Relaxed crystal structures

Bi2Ti2O7 (Cc), relaxed in r2SCAN:
{"group": "Cc", "cell": {"a": 10.507, "b": 10.253, "c": 7.382, "beta": 133.88}, "sites": [["Bi", "4a", 0, 0.0021, 0], ["Bi", "4a", 0.1674, 0.2928, 0.9142], ["Ti", "4a", 0.2014, 0.2614, 0.4394], ["Ti", "4a", 0.434, 0.0048, 0.9222], ["O", "4a", 0.1083, 0.3662, 0.5424], ["O", "4a", 0.1141, 0.3676, 0.1525], ["O", "4a", 0.2369, 0.1181, 0.2927], ["O", "4a", 0.2372, 0.1193, 0.6637], ["O", "4a", 0.4223, 0.3287, 0.6581], ["O", "4a", 0.447, 0.0675, 0.1867], ["O", "4a", 0.4917, 0.3677, 0.2461]]}

Bi4Ti3O12 (I-43d), relaxed in r2SCANh:
{"group": "I-43d", "cell": {"a": 10.781}, "sites": [["Bi", "16c", 0.0905, 0.0905, 0.0905], ["Ti", "12a", 0.375, 0, 0.25], ["O", "48e", 0.0685, 0.1272, 0.2836]]}

Bi8Ti16O43 (P1), relaxed in r2SCAN:
{"group": "P1", "cell": {"a": 7.599, "b": 7.591, "c": 14.99, "alpha": 90.02, "beta": 92.69, "gamma": 75.58}, "sites": [["Bi", "1a", 0.6426, 0.9269, 0.1802], ["Bi", "1a", 0.6187, 0.4309, 0.1885], ["Bi", "1a", 0.358, 0.222, 0.3257], ["Bi", "1a", 0.3644, 0.7101, 0.3099], ["Bi", "1a", 0.3594, 0.0593, 0.8214], ["Bi", "1a", 0.3536, 0.5569, 0.8192], ["Bi", "1a", 0.6446, 0.7376, 0.6829], ["Bi", "1a", 0.6424, 0.2397, 0.6814], ["Ti", "1a", 0.1016, 0.0874, 0.1439], ["Ti", "1a", 0.0873, 0.588, 0.1371], ["Ti", "1a", 0.8996, 0.139, 0.3636], ["Ti", "1a", 0.899, 0.6382, 0.3607], ["Ti", "1a", 0.8937, 0.89, 0.8635], ["Ti", "1a", 0.8954, 0.3893, 0.863], ["Ti", "1a", 0.1038, 0.8368, 0.6439], ["Ti", "1a", 0.1037, 0.3383, 0.6426], ["Ti", "1a", 0.2938, 0.2907, 0.0193], ["Ti", "1a", 0.2884, 0.7942, 0.0209], ["Ti", "1a", 0.7073, 0.4428, 0.4856], ["Ti", "1a", 0.7107, 0.9401, 0.4864], ["Ti", "1a", 0.693, 0.6857, 0.9824], ["Ti", "1a", 0.7056, 0.1843, 0.9878], ["Ti", "1a", 0.293, 0.5348, 0.5186], ["Ti", "1a", 0.2947, 0.0326, 0.5209], ["O", "1a", 0.0003, 0.1178, 0.253], ["O", "1a", 0.0235, 0.6171, 0.2551], ["O", "1a", 0.0039, 0.8523, 0.755], ["O", "1a", 0.0017, 0.3526, 0.754], ["O", "1a", 0.3683, 0.0112, 0.2254], ["O", "1a", 0.6313, 0.1965, 0.2816], ["O", "1a", 0.6484, 0.7047, 0.279], ["O", "1a", 0.6333, 0.9613, 0.7791], ["O", "1a", 0.6306, 0.4567, 0.7794], ["O", "1a", 0.3696, 0.7764, 0.7258], ["O", "1a", 0.3681, 0.2745, 0.7254], ["O", "1a", 0.2689, 0.047, 0.036], ["O", "1a", 0.2776, 0.5433, 0.0434], ["O", "1a", 0.7333, 0.1817, 0.4708], ["O", "1a", 0.726, 0.6831, 0.4676], ["O", "1a", 0.7173, 0.9317, 0.9669], ["O", "1a", 0.7216, 0.4309, 0.9688], ["O", "1a", 0.2714, 0.7937, 0.5371], ["O", "1a", 0.2778, 0.2925, 0.5398], ["O", "1a", 0.1586, 0.3247, 0.134], ["O", "1a", 0.1574, 0.8209, 0.1331], ["O", "1a", 0.8404, 0.4043, 0.3726], ["O", "1a", 0.8505, 0.902, 0.3768], ["O", "1a", 0.835, 0.6529, 0.8731], ["O", "1a", 0.8448, 0.1512, 0.8758], ["O", "1a", 0.1599, 0.5728, 0.6331], ["O", "1a", 0.1557, 0.073, 0.6312], ["O", "1a", 0.5364, 0.2282, 0.0859], ["O", "1a", 0.5321, 0.7445, 0.0844], ["O", "1a", 0.4625, 0.4986, 0.4194], ["O", "1a", 0.4663, 0.0112, 0.4226], ["O", "1a", 0.4551, 0.7365, 0.9193], ["O", "1a", 0.4587, 0.2433, 0.9196], ["O", "1a", 0.5392, 0.4742, 0.5852], ["O", "1a", 0.5382, 0.9667, 0.5859], ["O", "1a", 0.1044, 0.3444, 0.9305], ["O", "1a", 0.1018, 0.8291, 0.9317], ["O", "1a", 0.8923, 0.3932, 0.5779], ["O", "1a", 0.89, 0.8871, 0.5804], ["O", "1a", 0.8788, 0.6452, 0.078], ["O", "1a", 0.8941, 0.1332, 0.0757], ["O", "1a", 0.1068, 0.5811, 0.4303], ["O", "1a", 0.1145, 0.0942, 0.4265]]}

Bi2TiO5 (P21), relaxed in r2SCAN:
{"group": "P2_1", "cell": {"a": 5.586, "b": 5.66, "c": 21.197, "beta": 97.83}, "sites": [["Bi", "2a", 0.2273, 0.2674, 0.0016], ["Bi", "2a", 0.3416, 0.2261, 0.2172], ["Bi", "2a", 0.859, 0.74, 0.2213], ["Bi", "2a", 0.4985, 0.1877, 0.4422], ["Bi", "2a", 0.9415, 0.6759, 0.4395], ["Bi", "2a", 0.7839, 0.305, 0.1022], ["Ti", "2a", 0.3143, 0.8099, 0.1019], ["Ti", "2a", 0.8993, 0.2748, 0.3079], ["Ti", "2a", 0.3966, 0.774, 0.3115], ["O", "2a", 0.6053, 0.368, 0.9903], ["O", "2a", 0.6256, 0.6696, 0.1219], ["O", "2a", 1.0163, 0.9962, 0.0703], ["O", "2a", 0.4536, 0.1378, 0.1193], ["O", "2a", 0.142, 0.5395, 0.0753], ["O", "2a", 0.9051, 0.346, 0.2086], ["O", "2a", 0.2617, 0.8413, 0.1935], ["O", "2a", 0.6195, 0.552, 0.2845], ["O", "2a", 0.6358, 0.0477, 0.2838], ["O", "2a", 0.1579, 0.0654, 0.3025], ["O", "2a", 0.1238, 0.575, 0.3061], ["O", "2a", 0.8817, 0.3051, 0.3905], ["O", "2a", 0.4995, 0.7956, 0.3926], ["O", "2a", 0.7314, 0.4798, 0.5001], ["O", "2a", 0.7665, -0.0208, 0.5013]]}

Bi2TiO5 (Cm), no spin, relaxed in r2SCAN:
{"group": "Cm", "cell": {"a": 5.564, "b": 16.19, "c": 5.457, "beta": 87.39}, "sites": [["Bi", "4b", 0.2066, 0.1762, 0.25], ["Bi", "4b", 0.7766, 0.1655, 0.7649], ["Ti", "2a", 0.6791, 0, 0.2729], ["Ti", "2a", 0.2833, 0, 0.6032], ["O", "4b", 0.4569, 0.251, 0.4768], ["O", "4b", 0.4912, 0.2522, 0.9818], ["O", "4b", 0.7994, 0.0954, 0.1608], ["O", "4b", 0.142, 0.0971, 0.6708], ["O", "2a", 0.6196, 0, 0.6187], ["O", "2a", 0.3422, 0, 0.2644]]}

Bi2TiO5 (Cm), relaxed in r2SCAN:
{"group": "Cm", "cell": {"a": 27.952, "b": 15.973, "c": 5.54, "beta": 89.41}, "sites": [["Bi", "4b", 0.0425, 0.1735, 0.245], ["Bi", "4b", 0.2418, 0.1707, 0.2648], ["Bi", "4b", 0.4418, 0.1693, 0.255], ["Bi", "4b", 0.6425, 0.1693, 0.2593], ["Bi", "4b", 0.8423, 0.1697, 0.2569], ["Bi", "4b", 0.1587, 0.1691, 0.7668], ["Bi", "4b", 0.3588, 0.169, 0.7589], ["Bi", "4b", 0.5592, 0.1672, 0.7551], ["Bi", "4b", 0.7589, 0.1691, 0.7616], ["Bi", "4b", 0.9594, 0.1702, 0.7535], ["Ti", "2a", 0.1429, 0, 0.2875], ["Ti", "2a", 0.062, 0, 0.5867], ["Ti", "2a", 0.338, 0, 0.2175], ["Ti", "2a", 0.5386, 0, 0.2131], ["Ti", "2a", 0.7391, 0, 0.2156], ["Ti", "2a", 0.9389, 0, 0.2052], ["Ti", "2a", 0.2619, 0, 0.7222], ["Ti", "2a", 0.4617, 0, 0.7148], ["Ti", "2a", 0.6627, 0, 0.7178], ["Ti", "2a", 0.8619, 0, 0.7096], ["O", "4b", 0.0952, 0.254, 0.4733], ["O", "4b", 0.2947, 0.2539, 0.473], ["O", "4b", 0.4948, 0.2514, 0.4669], ["O", "4b", 0.6951, 0.2525, 0.4831], ["O", "4b", 0.8948, 0.2536, 0.4715], ["O", "4b", 0.1049, 0.2555, 0.9746], ["O", "4b", 0.3054, 0.2535, 0.9742], ["O", "4b", 0.5048, 0.2506, 0.9656], ["O", "4b", 0.7051, 0.2532, 0.9837], ["O", "4b", 0.9055, 0.2533, 0.9709], ["O", "4b", 0.168, 0.0952, 0.1738], ["O", "4b", 0.37, 0.0939, 0.1461], ["O", "4b", 0.5712, 0.0936, 0.1476], ["O", "4b", 0.7712, 0.0938, 0.1466], ["O", "4b", 0.9708, 0.0948, 0.1428], ["O", "4b", 0.0327, 0.0971, 0.6475], ["O", "4b", 0.2299, 0.0941, 0.6551], ["O", "4b", 0.4296, 0.0939, 0.6471], ["O", "4b", 0.6306, 0.0938, 0.6488], ["O", "4b", 0.8296, 0.0941, 0.6448], ["O", "2a", 0.0763, 0, 0.2555], ["O", "2a", 0.2831, 0, 0.0366], ["O", "2a", 0.4843, 0, 0.0272], ["O", "2a", 0.6846, 0, 0.0316], ["O", "2a", 0.8844, 0, 0.0213], ["O", "2a", 0.1287, 0, 0.6224], ["O", "2a", 0.3165, 0, 0.5344], ["O", "2a", 0.5164, 0, 0.528], ["O", "2a", 0.7174, 0, 0.5316], ["O", "2a", 0.9163, 0, 0.5203]]}

Bi6Ti4O17 (P1), relaxed in r2SCAN:
{"group": "P1", "cell": {"a": 24.938, "b": 5.432, "c": 5.462, "alpha": 90.66, "beta": 96.2, "gamma": 96.19}, "sites": [["Bi", "1a", 0.0028, 0.219, 0.001], ["Bi", "1a", 0.9948, 0.7676, 0.4759], ["Bi", "1a", 0.103, 0.3115, 0.5419], ["Bi", "1a", 0.1027, 0.7643, 0.0335], ["Bi", "1a", 0.2979, 0.3729, 0.6533], ["Bi", "1a", 0.298, 0.878, 0.1529], ["Bi", "1a", 0.4758, 0.466, 0.744], ["Bi", "1a", 0.4758, 0.9654, 0.2446], ["Bi", "1a", 0.6703, 0.5467, 0.8168], ["Bi", "1a", 0.6701, 0.0952, 0.3251], ["Bi", "1a", 0.7706, 0.1024, 0.8857], ["Bi", "1a", 0.7777, 0.6572, 0.3694], ["Ti", "1a", 0.8868, 0.6091, 0.9161], ["Ti", "1a", 0.8868, 0.2269, 0.5707], ["Ti", "1a", 0.2153, 0.3347, 0.1596], ["Ti", "1a", 0.2156, 0.8354, 0.6603], ["Ti", "1a", 0.3879, 0.4227, 0.2421], ["Ti", "1a", 0.3882, 0.9191, 0.7417], ["Ti", "1a", 0.5582, 0.5094, 0.3335], ["Ti", "1a", 0.5585, 0.0058, 0.833], ["O", "1a", 0.887, 0.574, 0.5704], ["O", "1a", 0.8868, 0.2644, 0.9119], ["O", "1a", 0.8235, 0.686, -0.0004], ["O", "1a", 0.8228, 0.0648, 0.4582], ["O", "1a", 0.9502, 0.7502, 0.0648], ["O", "1a", 0.9509, 0.1273, 0.5218], ["O", "1a", 0.0515, 0.4946, 0.7891], ["O", "1a", 0.0512, 0.513, 0.2824], ["O", "1a", 0.0505, 0.0157, 0.2872], ["O", "1a", 0.0514, -0.0016, 0.789], ["O", "1a", 0.1454, 0.3546, 0.1304], ["O", "1a", 0.1451, 0.7406, 0.6357], ["O", "1a", 0.2225, 0.1196, 0.465], ["O", "1a", 0.2224, 0.0481, 0.9657], ["O", "1a", 0.2392, 0.5755, 0.9232], ["O", "1a", 0.2393, 0.6089, 0.4254], ["O", "1a", 0.3102, 0.3133, 0.2506], ["O", "1a", 0.3099, 0.9429, 0.7539], ["O", "1a", 0.3771, 0.6283, 0.5515], ["O", "1a", 0.3772, 0.6932, 0.0508], ["O", "1a", 0.4007, 0.1957, 0.0097], ["O", "1a", 0.4001, 0.1485, 0.5079], ["O", "1a", 0.4664, 0.529, 0.334], ["O", "1a", 0.4662, 0.8845, 0.8301], ["O", "1a", 0.5349, 0.2673, 0.068], ["O", "1a", 0.5349, 0.2136, 0.566], ["O", "1a", 0.5532, 0.7026, 0.6461], ["O", "1a", 0.5531, 0.7968, 0.145], ["O", "1a", 0.6288, 0.4814, 0.3798], ["O", "1a", 0.6285, 0.0989, 0.8739], ["O", "1a", 0.7222, 0.8331, 0.6247], ["O", "1a", 0.7229, 0.852, 0.124], ["O", "1a", 0.7224, 0.3489, 0.1194], ["O", "1a", 0.7221, 0.3299, 0.6248]]}

Bi2TiO5 (P1), relaxed in r2SCAN:
{"group": "P1", "cell": {"a": 8.463, "b": 27.962, "c": 5.542, "alpha": 89.41, "beta": 89.81, "gamma": 70.71}, "sites": [["Bi", "1a", 0.348, 0.0077, 0.245], ["Bi", "1a", 0.3398, 0.2086, 0.2791], ["Bi", "1a", 0.3381, 0.4084, 0.2743], ["Bi", "1a", 0.3389, 0.6084, 0.2654], ["Bi", "1a", 0.34, 0.8087, 0.2578], ["Bi", "1a", 0.6559, 0.0776, 0.2545], ["Bi", "1a", 0.6572, 0.2765, 0.2805], ["Bi", "1a", 0.6593, 0.4763, 0.2708], ["Bi", "1a", 0.6599, 0.6763, 0.2626], ["Bi", "1a", 0.6633, 0.8759, 0.2541], ["Bi", "1a", 0.3357, 0.1258, 0.7713], ["Bi", "1a", 0.337, 0.3252, 0.7789], ["Bi", "1a", 0.3372, 0.5254, 0.7697], ["Bi", "1a", 0.3375, 0.7258, 0.7624], ["Bi", "1a", 0.343, 0.9254, 0.7535], ["Bi", "1a", 0.6614, 0.1929, 0.7835], ["Bi", "1a", 0.661, 0.3931, 0.7755], ["Bi", "1a", 0.6613, 0.5932, 0.7667], ["Bi", "1a", 0.6621, 0.7928, 0.7579], ["Bi", "1a", 0.6653, 0.9936, 0.7538], ["Ti", "1a", -0.0007, 0.1439, 0.2985], ["Ti", "1a", 0.0026, 0.0623, 0.5939], ["Ti", "1a", -0.0014, 0.3389, 0.2337], ["Ti", "1a", -0.0006, 0.5389, 0.2228], ["Ti", "1a", 0.0005, 0.7386, 0.215], ["Ti", "1a", 0.002, 0.939, 0.2073], ["Ti", "1a", -0.0018, 0.2627, 0.7374], ["Ti", "1a", -0.0008, 0.462, 0.7268], ["Ti", "1a", 0, 0.662, 0.7189], ["Ti", "1a", 0.0008, 0.8623, 0.7107], ["O", "1a", 0.5053, 0.045, 0.4729], ["O", "1a", 0.5044, 0.2449, 0.4992], ["O", "1a", 0.5067, 0.4441, 0.4871], ["O", "1a", 0.5071, 0.6443, 0.4789], ["O", "1a", 0.508, 0.8444, 0.4702], ["O", "1a", 0.4945, 0.1463, 0.4939], ["O", "1a", 0.4909, 0.3457, 0.4903], ["O", "1a", 0.4916, 0.5456, 0.4811], ["O", "1a", 0.4922, 0.7459, 0.4736], ["O", "1a", 0.4997, 0.9453, 0.4674], ["O", "1a", 0.5075, 0.0539, 0.9726], ["O", "1a", 0.5052, 0.2549, 0.9998], ["O", "1a", 0.5062, 0.4551, 0.9879], ["O", "1a", 0.5069, 0.6553, 0.9794], ["O", "1a", 0.5079, 0.8551, 0.9694], ["O", "1a", 0.4888, 0.1562, 0.9951], ["O", "1a", 0.4917, 0.3564, 0.9913], ["O", "1a", 0.4919, 0.5567, 0.9813], ["O", "1a", 0.4929, 0.7567, 0.9745], ["O", "1a", 0.5015, 0.9551, 0.9655], ["O", "1a", 0.1887, 0.1505, 0.1867], ["O", "1a", 0.1861, 0.3525, 0.1648], ["O", "1a", 0.1866, 0.5527, 0.1539], ["O", "1a", 0.187, 0.7528, 0.1467], ["O", "1a", 0.1928, 0.9511, 0.1437], ["O", "1a", 0.808, 0.188, 0.1868], ["O", "1a", 0.8111, 0.3896, 0.1621], ["O", "1a", 0.8113, 0.5897, 0.1547], ["O", "1a", 0.8117, 0.789, 0.1445], ["O", "1a", 0.8142, 0.9907, 0.1487], ["O", "1a", 0.1964, 0.0136, 0.6518], ["O", "1a", 0.186, 0.2121, 0.6671], ["O", "1a", 0.1868, 0.4108, 0.6617], ["O", "1a", 0.187, 0.6108, 0.6518], ["O", "1a", 0.1898, 0.8114, 0.6474], ["O", "1a", 0.8083, 0.0525, 0.6537], ["O", "1a", 0.8102, 0.2494, 0.6717], ["O", "1a", 0.8105, 0.4489, 0.6621], ["O", "1a", 0.811, 0.6491, 0.6544], ["O", "1a", 0.8142, 0.8483, 0.6425], ["O", "1a", 0.0014, 0.0771, 0.2634], ["O", "1a", 0.0002, 0.284, 0.0515], ["O", "1a", 0.0006, 0.4844, 0.0386], ["O", "1a", 0.0031, 0.6839, 0.0314], ["O", "1a", -0.0024, 0.885, 0.0226], ["O", "1a", 0.0002, 0.1292, 0.6327], ["O", "1a", -0.0026, 0.3174, 0.5502], ["O", "1a", 0.0004, 0.5162, 0.5374], ["O", "1a", 0.001, 0.7163, 0.5302], ["O", "1a", 0.002, 0.9166, 0.5223]]}
